Relaxed surfaces of Cu3NiO6 (P2/m)

Miller indices refer to the conventional cell with roughly a = 5.7 Å, b = 2.9 Å, c = 5.9 Å, beta = 108.5°. A slab's termination, or an adsorbate's site, needn't be the most stable one. Unless it was free, the lattice is the bulk crystal's, which may come from another functional.

A (11-1) slab with OH added as an adsorbate (12 Cu, 1 H, 4 Ni and 25 O atoms, net moment 1 μB), relaxed in r2SCAN with the first 20 atoms held:
42
Lattice="6.4814 0 0 -3.1038 5.8487 0 0 0 23.2751" pbc="T T F"
O 3.556 0.563 5.761
O 1.721 2.431 6.006
O -1.249 2.469 6.269
Cu 5.135 0.632 6.606
Cu 1.965 0.68 6.603
Cu 3.552 3.372 6.737
Ni 0.379 3.506 6.693
O 1.985 4.609 7.103
O -0.964 4.761 7.215
O 0.274 0.618 7.387
O 2.325 1.589 8.422
O 0.347 3.234 8.54
O 4.005 3.337 8.754
Cu 0.633 1.484 9.138
Ni -0.933 4.414 9.141
Cu 2.322 4.408 9.132
Cu 3.877 1.492 9.212
O 0.661 5.478 9.614
O -2.215 5.585 9.801
O 5.457 1.374 9.955
O 0.987 2.384 10.815
O -0.921 4.03 10.958
O 2.676 4.125 11.14
Cu 2.57 2.253 11.537
Cu -0.667 2.269 11.628
Ni -2.207 5.195 11.635
Cu 1.005 5.204 11.69
O 2.436 0.43 12.049
O 6.071 0.506 12.255
O 4.124 2.13 12.311
O -0.307 3.217 13.31
O -2.21 4.795 13.498
O 1.439 4.915 13.641
Ni 6.08 0.135 14.078
Cu 1.273 3.1 14.109
Cu 4.542 3.082 14.128
Cu 2.959 0.93 14.289
O 1.066 1.283 14.499
O 4.797 1.329 14.716
O 2.894 2.766 14.851
O 3.057 5.329 15.759
H 6.203 0.265 16.323

A (11-1) slab with O2H added as an adsorbate (12 Cu, 1 H, 4 Ni and 26 O atoms, net moment 0.1 μB), relaxed in r2SCAN with the first 20 atoms held:
43
Lattice="6.4814 0 0 -3.1038 5.8487 0 0 0 23.2751" pbc="T T F"
O 3.556 0.563 5.761
O 1.721 2.431 6.006
O -1.249 2.469 6.269
Cu 5.135 0.632 6.606
Cu 1.965 0.68 6.603
Cu 3.552 3.372 6.737
Ni 0.379 3.506 6.693
O 1.985 4.609 7.103
O -0.964 4.761 7.215
O 0.274 0.618 7.387
O 2.325 1.589 8.422
O 0.347 3.234 8.54
O 4.005 3.337 8.754
Cu 0.633 1.484 9.138
Ni -0.933 4.414 9.141
Cu 2.322 4.408 9.132
Cu 3.877 1.492 9.212
O 0.661 5.478 9.614
O -2.215 5.585 9.801
O 5.457 1.374 9.955
O 0.992 2.389 10.804
O -0.939 4.022 10.957
O 2.681 4.121 11.139
Cu 2.567 2.256 11.534
Cu -0.669 2.264 11.626
Ni -2.221 5.177 11.639
Cu 0.997 5.192 11.621
O 2.408 0.427 12.083
O 6.101 0.509 12.278
O 4.119 2.069 12.315
O -0.309 3.211 13.31
O -2.248 4.754 13.523
O 1.406 4.94 13.649
Cu 3.266 0.772 13.962
Ni 6.05 0.094 14.111
Cu 1.28 3.107 14.094
Cu 4.562 3.06 14.14
O 0.999 1.238 14.579
O 2.903 2.666 14.739
O 4.861 1.328 14.813
H 1.021 1.215 15.555
O 2.944 5.187 15.938
O -2.845 5.768 16.794

A (11-1) slab with O2H added as an adsorbate (12 Cu, 1 H, 4 Ni and 26 O atoms, net moment 3.2 μB), relaxed in r2SCAN with the first 20 atoms held:
43
Lattice="6.4814 0 0 -3.1038 5.8487 0 0 0 23.2751" pbc="T T F"
O 3.556 0.563 5.761
O 1.721 2.431 6.006
O -1.249 2.469 6.269
Cu 5.135 0.632 6.606
Cu 1.965 0.68 6.603
Cu 3.552 3.372 6.737
Ni 0.379 3.506 6.693
O 1.985 4.609 7.103
O -0.964 4.761 7.215
O 0.274 0.618 7.387
O 2.325 1.589 8.422
O 0.347 3.234 8.54
O 4.005 3.337 8.754
Cu 0.633 1.484 9.138
Ni -0.933 4.414 9.141
Cu 2.322 4.408 9.132
Cu 3.877 1.492 9.212
O 0.661 5.478 9.614
O -2.215 5.585 9.801
O 5.457 1.374 9.955
O 0.982 2.395 10.81
O -0.917 4.026 10.983
O 2.685 4.135 11.149
Cu 2.561 2.287 11.547
Cu -0.677 2.262 11.645
Ni -2.199 5.204 11.631
Cu 0.977 5.195 11.587
O 2.415 0.457 11.995
O 6.109 0.519 12.261
O 4.103 2.17 12.35
O -0.329 2.924 13.464
O 1.247 4.91 13.54
O -2.089 4.861 13.568
Ni 5.95 0.134 14.088
Cu 2.894 0.256 14.068
Cu 4.425 3.071 14.186
Cu 1.307 3.182 14.184
O 4.495 1.244 14.759
O 1.351 1.35 14.75
O 2.866 3.502 15.036
H 1.545 1.45 15.696
O -0.374 4.865 16.207
O -0.997 5.373 17.119

A (11-1) slab with O2H added as an adsorbate (12 Cu, 1 H, 4 Ni and 26 O atoms, net moment 0.1 μB), relaxed in r2SCAN with the first 20 atoms held:
43
Lattice="6.4814 0 0 -3.1038 5.8487 0 0 0 23.2751" pbc="T T F"
O 3.556 0.563 5.761
O 1.721 2.431 6.006
O -1.249 2.469 6.269
Cu 5.135 0.632 6.606
Cu 1.965 0.68 6.603
Cu 3.552 3.372 6.737
Ni 0.379 3.506 6.693
O 1.985 4.609 7.103
O -0.964 4.761 7.215
O 0.274 0.618 7.387
O 2.325 1.589 8.422
O 0.347 3.234 8.54
O 4.005 3.337 8.754
Cu 0.633 1.484 9.138
Ni -0.933 4.414 9.141
Cu 2.322 4.408 9.132
Cu 3.877 1.492 9.212
O 0.661 5.478 9.614
O -2.215 5.585 9.801
O 5.457 1.374 9.955
O 0.995 2.373 10.809
O -0.935 4.021 10.964
O 2.686 4.13 11.144
Cu 2.563 2.281 11.578
Ni -2.204 5.193 11.62
Cu 1.01 5.174 11.588
Cu -0.678 2.281 11.655
O 2.438 0.417 12
O 6.119 0.537 12.284
O 4.089 2.149 12.429
O -0.271 3.058 13.384
O -2.172 4.792 13.488
O 1.379 4.956 13.577
Cu 2.965 0.421 13.949
Ni 6.107 0.131 14.046
Cu 4.487 3.02 14.221
Cu 1.297 3.145 14.211
O 1.297 1.282 14.503
O 4.698 1.198 14.849
O 2.834 3.424 15.311
O 3.024 4.825 15.755
H 4.741 0.188 16.032
O 1.938 5.197 16.552

A (11-1) slab (12 Cu, 4 Ni and 24 O atoms), relaxed in r2SCAN with the first 20 atoms held:
40
Lattice="6.4814 0 0 -3.1038 5.8487 0 0 0 23.2751" pbc="T T F"
O 3.556 0.563 5.761
O 1.721 2.431 6.006
O -1.249 2.469 6.269
Cu 5.135 0.632 6.606
Cu 1.965 0.68 6.603
Cu 3.552 3.372 6.737
Ni 0.379 3.506 6.693
O 1.985 4.609 7.103
O -0.964 4.761 7.215
O 0.274 0.618 7.387
O 2.325 1.589 8.422
O 0.347 3.234 8.54
O 4.005 3.337 8.754
Cu 0.633 1.484 9.138
Ni -0.933 4.414 9.141
Cu 2.322 4.408 9.132
Cu 3.877 1.492 9.212
O 0.661 5.478 9.614
O -2.215 5.585 9.801
O 5.457 1.374 9.955
O 0.986 2.393 10.814
O -0.926 4.032 10.97
O 2.678 4.136 11.155
Cu -0.672 2.283 11.635
Cu 2.565 2.276 11.558
Ni -2.209 5.202 11.629
Cu 1.017 5.209 11.636
O 2.436 0.432 12.013
O 6.093 0.53 12.23
O 4.116 2.175 12.347
O -0.314 3.143 13.387
O -2.176 4.854 13.556
O 1.352 5.001 13.664
Cu 2.893 0.388 14.036
Ni 6.062 0.255 14.078
Cu 1.307 3.131 14.167
Cu 4.474 3.083 14.168
O 1.212 1.296 14.504
O 4.713 1.328 14.762
O 2.884 3.213 15.014

A (11-1) slab with O2H added as an adsorbate (12 Cu, 1 H, 4 Ni and 26 O atoms, net moment 0.1 μB), relaxed in r2SCAN with the first 20 atoms held:
43
Lattice="6.4814 0 0 -3.1038 5.8487 0 0 0 23.2751" pbc="T T F"
O 3.556 0.563 5.761
O 1.721 2.431 6.006
O -1.249 2.469 6.269
Cu 5.135 0.632 6.606
Cu 1.965 0.68 6.603
Cu 3.552 3.372 6.737
Ni 0.379 3.506 6.693
O 1.985 4.609 7.103
O -0.964 4.761 7.215
O 0.274 0.618 7.387
O 2.325 1.589 8.422
O 0.347 3.234 8.54
O 4.005 3.337 8.754
Cu 0.633 1.484 9.138
Ni -0.933 4.414 9.141
Cu 2.322 4.408 9.132
Cu 3.877 1.492 9.212
O 0.661 5.478 9.614
O -2.215 5.585 9.801
O 5.457 1.374 9.955
O 1.007 2.398 10.782
O -0.948 4.008 10.949
O 2.693 4.132 11.144
Cu 2.588 2.272 11.505
Ni -2.206 5.182 11.618
Cu -0.663 2.267 11.651
Cu 1.047 5.185 11.689
O 2.437 0.409 12.005
O 6.12 0.518 12.267
O 4.094 2.055 12.412
O -0.266 3.278 13.305
O -2.168 4.822 13.506
O 1.536 4.94 13.679
Cu 2.811 1.139 13.783
Ni 6.166 0.151 14.109
Cu 1.305 3.163 14.139
Cu 4.603 3.161 14.165
O 1.09 1.324 14.547
O 4.973 1.42 14.833
O 2.948 2.805 14.843
H 5.092 1.406 15.799
O 3.261 5.28 15.94
O 5.949 0.094 16.906

A (11-1) slab with O2H added as an adsorbate (12 Cu, 1 H, 4 Ni and 26 O atoms, net moment 0.5 μB), relaxed in r2SCAN with the first 20 atoms held:
43
Lattice="6.4814 0 0 -3.1038 5.8487 0 0 0 23.2751" pbc="T T F"
O 3.556 0.563 5.761
O 1.721 2.431 6.006
O -1.249 2.469 6.269
Cu 5.135 0.632 6.606
Cu 1.965 0.68 6.603
Cu 3.552 3.372 6.737
Ni 0.379 3.506 6.693
O 1.985 4.609 7.103
O -0.964 4.761 7.215
O 0.274 0.618 7.387
O 2.325 1.589 8.422
O 0.347 3.234 8.54
O 4.005 3.337 8.754
Cu 0.633 1.484 9.138
Ni -0.933 4.414 9.141
Cu 2.322 4.408 9.132
Cu 3.877 1.492 9.212
O 0.661 5.478 9.614
O -2.215 5.585 9.801
O 5.457 1.374 9.955
O 0.991 2.403 10.815
O -0.923 4.033 10.964
O 2.675 4.142 11.146
Cu -0.665 2.28 11.612
Cu 2.573 2.258 11.557
Ni -2.202 5.216 11.626
Cu 1.008 5.225 11.704
O 2.433 0.445 12.001
O 6.131 0.558 12.24
O 4.14 2.13 12.328
O -0.305 3.188 13.319
O -2.225 4.821 13.504
O 1.516 4.904 13.604
Ni 6.057 0.169 14.091
Cu 1.267 3.135 14.148
Cu 4.536 3.088 14.14
O 1 1.367 14.76
Cu 2.866 1.054 14.934
O 4.777 1.342 14.877
O 2.892 2.909 14.923
O -0.212 5.2 15.593
O -1.442 4.867 16.189
H -1.358 5.219 17.088

A (11-1) slab with O2H added as an adsorbate (12 Cu, 1 H, 4 Ni and 26 O atoms, net moment 0.4 μB), relaxed in r2SCAN with the first 20 atoms held:
43
Lattice="6.4814 0 0 -3.1038 5.8487 0 0 0 23.2751" pbc="T T F"
O 3.556 0.563 5.761
O 1.721 2.431 6.006
O -1.249 2.469 6.269
Cu 5.135 0.632 6.606
Cu 1.965 0.68 6.603
Cu 3.552 3.372 6.737
Ni 0.379 3.506 6.693
O 1.985 4.609 7.103
O -0.964 4.761 7.215
O 0.274 0.618 7.387
O 2.325 1.589 8.422
O 0.347 3.234 8.54
O 4.005 3.337 8.754
Cu 0.633 1.484 9.138
Ni -0.933 4.414 9.141
Cu 2.322 4.408 9.132
Cu 3.877 1.492 9.212
O 0.661 5.478 9.614
O -2.215 5.585 9.801
O 5.457 1.374 9.955
O 1.004 2.382 10.806
O -0.929 4.022 10.967
O 2.684 4.137 11.166
Cu -0.673 2.274 11.631
Cu 2.574 2.283 11.578
Ni -2.206 5.196 11.626
Cu 1.037 5.22 11.641
O 2.449 0.426 12.013
O 6.108 0.529 12.23
O 4.109 2.161 12.414
O -0.241 3.14 13.354
O -2.174 4.835 13.538
O 1.384 5.037 13.715
Cu 2.889 0.396 13.991
Ni 6.118 0.271 14.102
Cu 4.581 3.102 14.193
Cu 1.319 3.16 14.22
O 1.252 1.3 14.509
O 4.849 1.387 14.846
O 2.96 3.375 15.195
O 2.892 2.47 16.352
H 4.652 1.993 16.521
O 4.09 2.63 17.034

A (11-1) slab with O2H added as an adsorbate (12 Cu, 1 H, 4 Ni and 26 O atoms, net moment 1.7 μB), relaxed in r2SCAN with the first 20 atoms held:
43
Lattice="6.4814 0 0 -3.1038 5.8487 0 0 0 23.2751" pbc="T T F"
O 3.556 0.563 5.761
O 1.721 2.431 6.006
O -1.249 2.469 6.269
Cu 5.135 0.632 6.606
Cu 1.965 0.68 6.603
Cu 3.552 3.372 6.737
Ni 0.379 3.506 6.693
O 1.985 4.609 7.103
O -0.964 4.761 7.215
O 0.274 0.618 7.387
O 2.325 1.589 8.422
O 0.347 3.234 8.54
O 4.005 3.337 8.754
Cu 0.633 1.484 9.138
Ni -0.933 4.414 9.141
Cu 2.322 4.408 9.132
Cu 3.877 1.492 9.212
O 0.661 5.478 9.614
O -2.215 5.585 9.801
O 5.457 1.374 9.955
O 1.013 2.371 10.821
O -0.942 4.013 10.958
O 2.684 4.117 11.162
Cu -0.67 2.273 11.639
Cu 2.584 2.256 11.6
Ni -2.234 5.171 11.611
Cu 1.046 5.22 11.639
O 2.45 0.402 12.042
O 6.086 0.514 12.222
O 4.128 2.116 12.423
O -0.276 3.204 13.353
O -2.262 4.78 13.499
O 1.376 5.045 13.733
Cu 2.697 0.152 13.96
Ni 6.099 0.244 14.091
Cu 1.344 3.12 14.148
Cu 4.524 3.112 14.188
O 1.187 1.245 14.421
O 2.93 3.051 15.013
O 5.139 1.57 15.088
H 4.413 1.273 15.654
O -0.446 5.302 15.822
O 3.2 0.069 16.742

A (11-1) slab (12 Cu, 4 Ni and 24 O atoms), relaxed in r2SCAN with the first 20 atoms held:
40
Lattice="6.4814 0 0 -3.1038 5.8487 0 0 0 23.2751" pbc="T T F"
O 3.556 0.563 5.761
O 1.721 2.431 6.006
O -1.249 2.469 6.269
Cu 5.135 0.632 6.606
Cu 1.965 0.68 6.603
Cu 3.552 3.372 6.737
Ni 0.379 3.506 6.693
O 1.985 4.609 7.103
O -0.964 4.761 7.215
O 0.274 0.618 7.387
O 2.325 1.589 8.422
O 0.347 3.234 8.54
O 4.005 3.337 8.754
Cu 0.633 1.484 9.138
Ni -0.933 4.414 9.141
Cu 2.322 4.408 9.132
Cu 3.877 1.492 9.212
O 0.661 5.478 9.614
O -2.215 5.585 9.801
O 5.457 1.374 9.955
O 0.988 2.392 10.809
O -0.92 4.036 10.962
O 2.673 4.132 11.146
Cu 2.569 2.259 11.542
Cu -0.67 2.279 11.614
Ni -2.205 5.199 11.629
Cu 0.996 5.207 11.702
O 2.435 0.44 12.053
O 6.097 0.523 12.217
O 4.126 2.15 12.318
O -0.314 3.217 13.32
O -2.225 4.819 13.536
O 1.437 4.934 13.682
Ni 6.057 0.201 14.044
Cu 1.26 3.118 14.138
Cu 4.532 3.098 14.141
Cu 2.933 0.974 14.318
O 1.03 1.292 14.533
O 4.789 1.328 14.729
O 2.885 2.844 14.907
